CaPt6B2 (P6/mmm)

The starting structure is a guess, made by putting other elements into another crystal's structure, and relaxing or resizing it with learned potentials.

r2SCAN: meta-GGA DFT (our DFT code), gave the structure
PBEsol: plane-wave DFT (our DFT code), relaxed for itself

Computing times, on virtual CPUs of a shared AMD EPYC server
Method | k-points | One run
r2SCAN (our DFT code) | 6×6×5 | 31 s on 1 CPU
PBEsol (our DFT code) | 6×6×5 | 13 s on 1 CPU
MS2 (GPAW) | 6×6×5 | not given
mBEEF (VASP) | 6×6×5 | not given
HSE06 (our DFT code) | 6×6×5 | 39 s on 4 CPUs
HSE12s (our DFT code) | 6×6×5 | 46 s on 4 CPUs
One run is the wall time to compute the 9-atom cell from scratch, at fixed geometry with those k-points, plus any analysis of its bands, orbitals and charges, which differs between methods.

The resistivity is only the part that phonons cause in a perfect, ordered crystal, by the Boltzmann equation with harmonic phonons and no thermal expansion. In tests, half of 74 compounds measured 1.1 to 2 times r2SCAN's value, or 1.2 to 2.1 times PBEsol's, in part from their defects. A quarter measured more, carbides often several times as much, and a few about a third less than was computed. Spin-orbit coupling is left out, and can matter with Pt: in tests with Ta, W, Re, Ir and Pt, leaving it out put the resistivity 4 to 36% low. The mean over directions is the inverse of the mean conductivity, and is near a polycrystal's value.

Formation energy (eV/atom): r2SCAN gives −0.647, PBEsol gives −0.561
Volume per atom (Å³): r2SCAN gives 16.32, PBEsol gives 16.07
Resistivity from phonons at 300 K (mean over directions), in μΩ cm: r2SCAN gives 7.86, PBEsol gives 7.63
Bulk modulus (GPa): PBEsol gives 187

It has no band gap in r2SCAN, and the states at the Fermi level are mainly Pt d. It has none in HSE06 or HSE12s either.

At 0 K, r2SCAN finds no imaginary vibration in a supercell of 72 atoms.

The crystal is hexagonal (P6/mmm). Its primitive cell in JSON:
{"lattice_angstrom": [[5.5598, 0.0, 0.0], [-2.7799, 4.8149, 0.0], [0.0, 0.0, 5.4863]], "species": ["B", "B", "Ca", "Pt", "Pt", "Pt", "Pt", "Pt", "Pt"], "fractional": [[0.3333, 0.6667, 0.5], [0.6667, 0.3333, 0.5], [0.0, 0.0, 0.0], [0.5, 0.0, 0.2441], [0.5, 0.0, 0.7559], [0.5, 0.5, 0.2441], [0.5, 0.5, 0.7559], [0.0, 0.5, 0.2441], [0.0, 0.5, 0.7559]]}